Relaxed surfaces of CrBe3N4 (P-43m)

Miller indices refer to the conventional cell with roughly a = 4.0 Å. A slab's termination, or an adsorbate's site, needn't be the most stable one. Unless it was free, the lattice is the bulk crystal's, which may come from another functional.

A (111) slab (15 Be, 5 Cr and 20 N atoms), relaxed in r2SCAN with the first 16 atoms held:
40
Lattice="5.6902 0 0 2.8451 4.9279 0 0 0 25.8801" pbc="T T F"
N 0 0 11.771
N 4.277 2.469 11.786
N 7.104 2.469 11.786
N 5.69 4.917 11.786
Be 1.423 0.821 12.363
Be 4.268 0.821 12.363
Be 2.845 3.285 12.363
Cr 5.69 3.285 12.363
N 1.432 0.827 14.109
N 4.258 0.827 14.109
N 2.845 3.275 14.109
N 5.69 3.285 14.094
Cr 2.845 1.643 14.686
Be 5.69 1.643 14.686
Be 4.268 4.107 14.686
Be 7.113 4.107 14.686
N 1.422 0.821 7.198
N 4.268 0.821 7.198
N 2.845 3.286 7.198
Cr 2.845 1.643 7.613
Be 5.69 1.359 7.771
Be 4.022 4.248 7.771
Be 7.358 4.248 7.771
N 2.845 1.643 9.449
N 5.69 1.625 9.44
N 4.253 4.115 9.44
N 7.128 4.115 9.44
Be 2.845 0.054 10.018
Be 1.469 2.437 10.018
Be 4.221 2.437 10.018
Cr 0 0 10.063
N 2.845 1.643 16.443
N 5.69 1.696 16.433
N 4.314 4.08 16.433
N 7.067 4.08 16.433
Be 4.319 2.493 16.716
Be 7.062 2.493 16.716
Be 5.69 4.869 16.716
Cr 0 0 17.065
N 0 0 18.601

A (110) slab (12 Be, 4 Cr and 16 N atoms), relaxed in r2SCAN:
32
Lattice="4.0236 0 0 0 5.6902 0 0 0 25.6605" pbc="T T F"
N 0.857 2.825 7.101
Be 2.09 1.974 7.409
N 2.992 1.335 8.49
Cr 0.037 2.844 8.527
N 3.093 4.201 8.612
Be 3.798 5.65 8.792
Be 2.011 1.391 9.948
N 1.05 2.791 9.975
Be 2.016 4.201 9.991
N 0.991 5.647 9.97
N 3.052 1.375 11.388
Be 0.042 2.823 11.376
N 3.049 4.254 11.421
Cr 0.025 5.66 11.426
Be 2.034 1.397 12.819
N 1.033 2.82 12.83
Be 2.034 4.242 12.841
N 1.033 5.665 12.83
N 3.049 1.409 14.24
Cr 0.025 2.815 14.234
N 3.052 4.221 14.272
Be 0.042 5.668 14.284
Be 2.016 1.355 15.67
N 0.991 2.801 15.69
Be 2.011 4.236 15.712
N 1.05 5.636 15.685
Be 3.798 2.805 16.869
N 3.093 1.356 17.048
Cr 0.037 5.689 17.134
N 2.992 4.18 17.17
Be 2.09 4.819 18.252
N 0.857 5.67 18.56

A (111) slab (15 Be, 5 Cr and 20 N atoms), relaxed in r2SCAN with the first 16 atoms held:
40
Lattice="5.6902 0 0 2.8451 4.9279 0 0 0 24.1642" pbc="T T F"
Cr 2.845 1.643 10.055
Be 5.69 1.643 10.055
Be 4.268 4.107 10.055
Be 7.113 4.107 10.055
N 2.845 1.643 11.786
N 5.69 1.632 11.801
N 4.258 4.112 11.801
N 7.122 4.112 11.801
Cr 0 0 12.378
Be 2.845 0 12.378
Be 1.423 2.464 12.378
Be 4.268 2.464 12.378
N 0 0 14.109
N 4.277 2.469 14.124
N 7.104 2.469 14.124
N 5.69 4.917 14.124
N 4.273 2.467 7.241
N 7.108 2.467 7.241
N 5.69 4.922 7.241
N 0 0 7.565
Be 1.431 0.826 7.629
Be 4.259 0.826 7.629
Be 2.845 3.275 7.629
Cr 5.69 3.285 7.651
N 1.426 0.823 9.531
N 4.264 0.823 9.531
N 2.845 3.281 9.531
N 5.69 3.285 9.524
Be 1.412 0.815 14.629
Be 4.278 0.815 14.629
Be 2.845 3.297 14.629
Cr 5.69 3.285 14.649
N 5.69 3.285 16.488
N 1.374 0.793 16.567
N 4.316 0.793 16.567
N 2.845 3.341 16.567
Be 5.69 1.657 16.726
Be 4.28 4.1 16.726
Be 7.101 4.1 16.726
Cr 2.845 1.643 16.859

A (211) slab (21 Be, 7 Cr and 28 N atoms), relaxed in r2SCAN with the first 24 atoms held:
56
Lattice="5.6902 0 0 0 6.9691 0 0 0 24.9571" pbc="T T F"
Be 1.423 2.323 10.425
Be 4.268 2.323 10.425
N 1.413 4.069 10.431
N 4.277 4.069 10.431
Cr 0 4.646 11.247
Be 2.845 4.646 11.247
N 0 6.377 11.247
N 2.845 6.392 11.236
Be 1.423 0 12.068
Be 4.268 0 12.068
N 1.432 1.746 12.073
N 4.258 1.746 12.073
Be 0 2.323 12.889
Cr 2.845 2.323 12.889
N 0 4.069 12.879
N 2.845 4.054 12.889
Be 1.423 4.646 13.711
Be 4.268 4.646 13.711
N 1.413 6.392 13.716
N 4.277 6.392 13.716
Cr 0 0 14.532
Be 2.845 0 14.532
N 0 1.731 14.532
N 2.845 1.746 14.521
Be 2.845 3.022 6.905
N 1.42 2.164 7.071
N 4.27 2.164 7.071
N 2.845 4.569 7.212
N 0 4.506 7.528
Cr 0 2.852 7.659
Be 1.491 5.16 7.751
Be 4.2 5.16 7.751
Be 1.42 1.248 8.453
Be 4.27 1.248 8.453
N 1.405 6.535 8.716
N 4.285 6.535 8.716
N 0 1.806 9.373
N 2.845 1.617 9.545
Be 0 6.848 9.632
Cr 2.845 6.839 9.592
Be 1.419 2.368 15.337
Be 4.271 2.368 15.337
N 1.417 4.062 15.347
N 4.273 4.062 15.347
Be 0 4.63 16.134
Cr 2.845 4.683 16.186
N 0 6.398 16.204
N 2.845 6.47 16.219
Be 1.432 0.126 16.71
Be 4.258 0.126 16.71
N 1.44 1.703 17.111
N 4.25 1.703 17.111
Be 2.845 2.474 17.444
N 0 3.862 17.711
N 2.845 4.082 17.671
Cr 0 2.324 17.933

A (221) slab (24 Be, 8 Cr and 32 N atoms), relaxed in r2SCAN with the first 22 atoms held:
64
Lattice="5.6902 0 0 2.8451 8.5354 0 0 0 24.9922" pbc="T T F"
Be 2.845 5.69 10.822
Cr 5.69 5.69 10.822
N 5.69 2.368 11.146
N 2.845 2.362 11.164
Be 1.423 3.319 11.492
Be 4.268 3.319 11.492
N 1.432 0.006 11.83
N 4.258 0.006 11.83
Cr 2.845 0.948 12.163
Be 5.69 0.948 12.163
N 2.845 6.155 12.505
N 5.69 6.161 12.487
Be 4.268 7.113 12.834
Be 7.113 7.113 12.834
N 1.432 3.8 13.171
N 4.258 3.8 13.171
Cr 2.845 4.742 13.504
Be 5.69 4.742 13.504
N 2.845 1.419 13.829
N 5.69 1.413 13.846
Be 1.423 2.371 14.175
Be 4.268 2.371 14.175
N 2.845 8.111 7.022
Be 1.098 0.365 7.735
Be 4.592 0.365 7.735
N 4.246 5.692 7.838
N 7.135 5.692 7.838
Cr 2.845 6.58 8.01
Be 5.69 6.261 8.322
N 5.69 3.278 8.572
N 2.845 3.37 8.725
Be 1.489 4.215 8.734
Be 4.201 4.215 8.734
N 1.458 0.941 9.113
N 4.232 0.941 9.113
Be 2.845 1.922 9.42
Cr 5.69 1.924 9.475
N 2.845 7.103 9.752
N 5.69 7.097 9.77
Be 4.252 8.01 10.127
Be 7.128 8.01 10.127
N 4.283 4.755 10.516
N 7.097 4.755 10.516
N 4.259 7.607 14.53
N 7.121 7.607 14.53
Be 2.845 0.011 14.827
Cr 2.845 8.53 14.807
N 2.845 5.186 15.194
N 5.69 5.241 15.166
Be 4.314 6.093 15.539
Be 7.067 6.093 15.539
N 1.476 2.786 15.855
N 4.214 2.786 15.855
Be 2.845 3.638 15.891
Cr 5.69 3.774 16.222
N 5.69 0.492 16.525
Be 1.441 1.348 16.557
Be 4.249 1.348 16.557
N 2.845 0.519 16.694
N 4.306 6.759 17.179
N 7.075 6.759 17.179
Be 2.845 7.506 17.186
Cr 5.69 7.552 17.623
N 5.69 4.138 17.721
